Relaxed structures from a DFT study of SiH3Cl adsorbed on Si0.5Ge0.5(100)-(2×1), with one H on each dimer atom

They can include metastable forms and reference structures, such as a clean host or a free molecule. Learned potentials proposed many of the starting structures, and made any amorphous part.

A slab (ClGe28H27Si29), relaxed in r2SCAN+rVV10 with the first 32 atoms held:
85
Lattice="11.0667 0 0 0 11.0667 0 0 0 28" pbc="T T F"
H 3.598 0.842 5.015
H 9.121 0.841 5.006
H 4.704 1.916 5.021
H 10.257 1.954 5.036
H 0.807 3.582 5.037
H 6.372 3.599 5.017
H 1.93 4.685 5.029
H 7.483 4.721 5.046
H 9.133 6.326 5.044
H 3.584 6.371 5
H 4.724 7.489 5.036
H 10.237 7.505 5.044
H 0.831 9.102 5.049
H 6.342 9.119 5.042
H 1.928 10.234 5.017
H 7.467 10.225 5.018
Ge 2.767 0 5.959
Ge 8.3 0 5.959
Si 0 2.767 5.959
Ge 5.533 2.767 5.959
Ge 2.767 5.533 5.959
Si 8.3 5.533 5.959
Si 0 8.3 5.959
Si 5.533 8.3 5.959
Si 1.383 1.383 7.343
Ge 6.917 1.383 7.343
Si 4.15 4.15 7.343
Ge 9.683 4.15 7.343
Si 1.383 6.917 7.343
Si 6.917 6.917 7.343
Ge 4.15 9.683 7.343
Ge 9.683 9.683 7.343
Si 2.725 2.806 8.676
Si 0.051 5.512 8.703
Ge 5.533 5.533 8.721
Ge 2.754 8.277 8.741
Si 8.258 8.303 8.689
Si 5.55 11.047 8.715
Ge 11.064 0.046 8.759
Ge 8.332 2.741 8.787
Ge 4.119 1.384 9.986
Ge 9.665 6.899 9.986
Si 1.367 4.127 10.137
Si 6.933 4.162 10.06
Si 1.396 9.702 10.053
Si 9.716 1.4 10.229
Ge 4.16 6.916 10.221
Ge 6.906 9.667 10.17
Ge 5.535 2.776 11.367
Si 8.28 5.543 11.356
Ge 11.052 8.327 11.359
Si 2.769 11.054 11.353
Si 0.037 2.764 11.582
Ge 2.729 5.488 11.62
Si 5.536 8.303 11.637
Ge 8.341 11.062 11.634
Si 1.46 1.284 12.82
Si 6.986 6.836 12.838
Si 4.082 9.771 12.834
Ge 6.831 1.44 12.932
Ge 9.628 4.235 12.854
Ge 1.286 6.99 12.925
Si 9.781 9.612 12.908
Ge 4.227 4.074 12.956
Si 5.002 0.447 14.106
Ge 3.266 2.163 14.14
Si 6.065 5.082 14.118
Si 10.511 6.064 14.119
Ge 8.787 7.792 14.113
Ge 2.266 8.877 14.124
Si 0.51 10.591 14.073
Ge 7.773 3.326 14.166
H 2.535 5.336 15.374
H 5.35 0.034 15.497
H 5.726 5.509 15.506
H 10.829 5.681 15.528
H 8.369 8.155 15.545
H 0.166 11.004 15.465
H 2.842 2.471 15.584
H 8.186 2.983 15.606
H 2.669 8.534 15.568
Si 2.158 5.108 16.789
H 1.148 4.036 16.896
H 1.663 6.361 17.396
Cl 3.842 4.513 17.811

A slab (ClGe28H27Si29), relaxed in r2SCAN+rVV10 with the first 32 atoms held:
85
Lattice="11.0667 0 0 0 11.0667 0 0 0 28" pbc="T T F"
H 3.598 0.842 5.015
H 9.121 0.841 5.006
H 4.704 1.916 5.021
H 10.257 1.954 5.036
H 0.807 3.582 5.037
H 6.372 3.599 5.017
H 1.93 4.685 5.029
H 7.483 4.721 5.046
H 9.133 6.326 5.044
H 3.584 6.371 5
H 4.724 7.489 5.036
H 10.237 7.505 5.044
H 0.831 9.102 5.049
H 6.342 9.119 5.042
H 1.928 10.234 5.017
H 7.467 10.225 5.018
Ge 2.767 0 5.959
Ge 8.3 0 5.959
Si 0 2.767 5.959
Ge 5.533 2.767 5.959
Ge 2.767 5.533 5.959
Si 8.3 5.533 5.959
Si 0 8.3 5.959
Si 5.533 8.3 5.959
Si 1.383 1.383 7.343
Ge 6.917 1.383 7.343
Si 4.15 4.15 7.343
Ge 9.683 4.15 7.343
Si 1.383 6.917 7.343
Si 6.917 6.917 7.343
Ge 4.15 9.683 7.343
Ge 9.683 9.683 7.343
Si 2.725 2.806 8.674
Si 0.05 5.512 8.702
Ge 5.534 5.533 8.721
Ge 2.753 8.278 8.742
Si 8.258 8.304 8.688
Si 5.55 11.047 8.714
Ge 11.063 0.046 8.761
Ge 8.333 2.74 8.788
Ge 4.119 1.384 9.984
Ge 9.665 6.9 9.984
Si 1.366 4.126 10.134
Si 6.933 4.162 10.06
Si 1.395 9.701 10.055
Si 9.715 1.398 10.232
Ge 4.163 6.919 10.221
Ge 6.909 9.67 10.17
Ge 5.536 2.773 11.366
Si 8.28 5.544 11.355
Ge 11.051 8.324 11.361
Si 2.769 11.057 11.353
Si 0.036 2.764 11.582
Ge 2.728 5.489 11.611
Si 5.54 8.308 11.636
Ge 8.341 11.062 11.644
Si 1.463 1.289 12.822
Si 6.99 6.842 12.84
Si 4.087 9.778 12.831
Ge 6.827 1.44 12.942
Ge 4.223 4.074 12.944
Ge 9.63 4.239 12.852
Ge 1.286 6.982 12.921
Si 9.782 9.605 12.915
Si 4.994 0.453 14.116
Ge 3.261 2.176 14.149
Si 6.056 5.087 14.107
Si 10.525 6.05 14.135
Ge 8.798 7.779 14.122
Ge 2.279 8.864 14.114
Si 0.528 10.576 14.057
Ge 7.766 3.339 14.156
H 8.528 0.187 15.364
H 5.341 0.025 15.502
H 5.714 5.498 15.5
H 10.866 5.652 15.532
H 0.214 10.977 15.463
H 2.829 2.52 15.583
H 8.167 3.031 15.607
H 8.367 8.146 15.55
H 2.671 8.531 15.562
Si 8.928 0.392 16.776
H 9.909 1.49 16.889
H 9.471 10.206 17.342
Cl 7.249 0.912 17.845

A slab (ClGe28H27Si29), relaxed in r2SCAN+rVV10 with the first 32 atoms held:
85
Lattice="11.0667 0 0 0 11.0667 0 0 0 28" pbc="T T F"
H 3.598 0.842 5.015
H 9.121 0.841 5.006
H 4.704 1.916 5.021
H 10.257 1.954 5.036
H 0.807 3.582 5.037
H 6.372 3.599 5.017
H 1.93 4.685 5.029
H 7.483 4.721 5.046
H 9.133 6.326 5.044
H 3.584 6.371 5
H 4.724 7.489 5.036
H 10.237 7.505 5.044
H 0.831 9.102 5.049
H 6.342 9.119 5.042
H 1.928 10.234 5.017
H 7.467 10.225 5.018
Ge 2.767 0 5.959
Ge 8.3 0 5.959
Si 0 2.767 5.959
Ge 5.533 2.767 5.959
Ge 2.767 5.533 5.959
Si 8.3 5.533 5.959
Si 0 8.3 5.959
Si 5.533 8.3 5.959
Si 1.383 1.383 7.343
Ge 6.917 1.383 7.343
Si 4.15 4.15 7.343
Ge 9.683 4.15 7.343
Si 1.383 6.917 7.343
Si 6.917 6.917 7.343
Ge 4.15 9.683 7.343
Ge 9.683 9.683 7.343
Si 2.724 2.806 8.674
Si 0.05 5.513 8.703
Ge 5.533 5.534 8.721
Ge 2.753 8.278 8.742
Si 8.259 8.303 8.688
Si 5.551 11.046 8.714
Ge 11.064 0.045 8.761
Ge 8.333 2.739 8.787
Ge 4.118 1.383 9.982
Ge 9.666 6.901 9.987
Si 1.366 4.126 10.134
Si 6.934 4.162 10.059
Si 1.395 9.701 10.057
Si 9.715 1.397 10.232
Ge 4.163 6.92 10.221
Ge 6.91 9.669 10.17
Ge 5.533 2.775 11.361
Si 8.281 5.543 11.355
Ge 11.05 8.327 11.366
Si 2.771 11.056 11.353
Si 0.037 2.763 11.582
Ge 2.726 5.491 11.611
Si 5.541 8.307 11.637
Ge 8.345 11.058 11.643
Si 1.463 1.285 12.82
Si 6.993 6.842 12.838
Si 4.087 9.775 12.833
Ge 6.825 1.438 12.931
Ge 4.222 4.075 12.941
Ge 9.635 4.241 12.853
Ge 1.285 6.983 12.925
Si 9.783 9.607 12.925
Si 4.993 0.456 14.111
Ge 3.259 2.178 14.145
Ge 7.763 3.337 14.143
Si 6.055 5.088 14.104
Si 10.523 6.053 14.139
Ge 8.794 7.781 14.127
Ge 2.277 8.866 14.117
Si 0.529 10.581 14.068
H 8.498 0.209 15.398
H 5.346 0.039 15.5
H 5.717 5.493 15.5
H 10.865 5.651 15.534
H 0.225 10.99 15.47
H 2.83 2.521 15.581
H 8.155 3.016 15.6
H 8.355 8.144 15.551
H 2.676 8.529 15.563
Si 8.739 0.6 16.807
H 9.808 1.615 16.895
H 7.488 1.092 17.423
Cl 9.355 9.997 17.84
